Relaxed structures: I41/a CaMoO4(001) on I4/mmm K2HgO2(001)

1 cell of CaMoO4(001) on 2 of K2HgO2(001), with [010] along [1-10]; the film is strained by +4.7% and +4.7% in the plane and −3.4% along its normal. The learned potential PET-MAD placed the film on the substrate, for up to three pairs of terminations. DFT then relaxed up to 6 Å on each side of the interface, with the rest of the substrate held and the rest of the film rigid, and the same atoms of each slab alone.

The interface (7 Ca, 6 Hg, 12 K, 7 Mo and 40 O atoms), relaxed in r2SCAN+rVV10:
72
Lattice="3.856 3.856 0 -3.856 3.856 0 0 0 53.76" pbc="T T F"
K -1.921 1.931 7.372
K -1.921 5.787 7.372
O -3.848 3.859 7.793
O 0.008 3.859 7.793
Hg -3.852 3.859 9.768
Hg 0.004 3.859 9.768
O -0.005 3.855 11.738
O 3.851 3.855 11.738
K -1.928 1.928 12.124
K 1.928 1.928 12.124
K 0 0 14.363
K 0 3.856 14.363
O -1.928 1.928 14.754
O 1.928 1.928 14.754
Hg -1.928 1.928 16.74
Hg 1.928 1.928 16.74
O -1.928 1.928 18.727
O 1.928 1.928 18.727
K 0 0 19.118
K 0 3.856 19.118
K -1.928 1.928 21.357
K 1.928 1.928 21.357
O 0.002 3.856 21.521
O 3.853 3.856 22.218
Hg -0.011 3.859 23.486
Hg 3.84 3.858 24.192
O -0.03 3.862 25.416
K 1.902 1.934 26.02
O 3.83 3.861 26.221
K 1.903 5.788 26.177
O 1.385 3.657 27.944
O -1.441 4.066 27.944
Ca 3.827 3.861 28.687
Mo -0.028 3.861 28.95
O -0.345 2.247 29.728
O 0.285 5.476 29.729
O 2.16 3.421 30.544
O -2.225 4.301 30.544
Mo 1.894 1.934 31.502
Ca 1.896 5.79 31.493
O 0.436 2.263 32.471
O -0.506 5.462 32.473
O -2.427 3.524 33.27
O 2.358 4.199 33.27
Ca -0.034 3.86 34.236
Mo 3.821 3.859 34.238
O 0.305 1.468 35.204
O -0.367 6.248 35.205
O -1.624 3.397 35.999
O 1.561 4.321 35.997
Ca 1.895 1.931 36.966
Mo 1.893 5.787 36.965
O -0.499 1.596 37.935
O 0.429 6.125 37.932
O 1.429 3.524 38.729
O -1.498 4.199 38.729
Mo -0.035 3.859 39.697
Ca 3.822 3.86 39.695
O -0.367 2.392 40.664
O 0.305 5.323 40.663
O 2.236 3.385 41.473
O -2.3 4.332 41.472
Mo 1.894 1.931 42.438
Ca 1.894 5.786 42.473
O 0.398 2.233 43.378
O -0.465 5.478 43.374
O -2.307 3.558 44.254
O 2.242 4.16 44.251
Ca -0.036 3.856 45.028
Mo 3.822 3.854 45.126
O 0.17 1.428 46.102
O -0.243 6.276 46.096

The strained slab of I41/a CaMoO4(001) alone (7 Ca, 7 Mo and 28 O atoms), relaxed in r2SCAN+rVV10:
42
Lattice="3.856 3.856 0 -3.856 3.856 0 0 0 32" pbc="T T F"
O 1.375 3.659 6.909
O -1.474 4.072 6.909
Mo -0.049 3.865 7.889
Ca 3.807 3.865 7.976
O -0.348 2.282 8.761
O 0.25 5.448 8.762
O 2.18 3.434 9.62
O -2.277 4.296 9.62
Ca 1.879 5.793 10.529
Mo 1.879 1.937 10.557
O 0.428 2.276 11.524
O -0.526 5.455 11.525
O -2.441 3.528 12.329
O 2.344 4.203 12.329
Ca -0.048 3.863 13.296
Mo 3.807 3.862 13.298
O 0.291 1.471 14.263
O -0.382 6.251 14.264
O -1.638 3.4 15.059
O 1.547 4.324 15.057
Ca 1.88 1.935 16.025
Mo 1.879 5.791 16.024
O -0.513 1.599 16.994
O 0.415 6.128 16.992
O 1.415 3.527 17.788
O -1.512 4.203 17.788
Mo -0.049 3.862 18.757
Ca 3.808 3.863 18.755
O -0.381 2.395 19.724
O 0.291 5.327 19.722
O 2.221 3.389 20.532
O -2.314 4.336 20.532
Mo 1.88 1.934 21.498
Ca 1.879 5.789 21.532
O 0.384 2.236 22.437
O -0.48 5.482 22.433
O -2.321 3.561 23.313
O 2.228 4.163 23.311
Ca -0.05 3.86 24.087
Mo 3.807 3.857 24.185
O 0.156 1.431 25.161
O -0.257 6.279 25.155
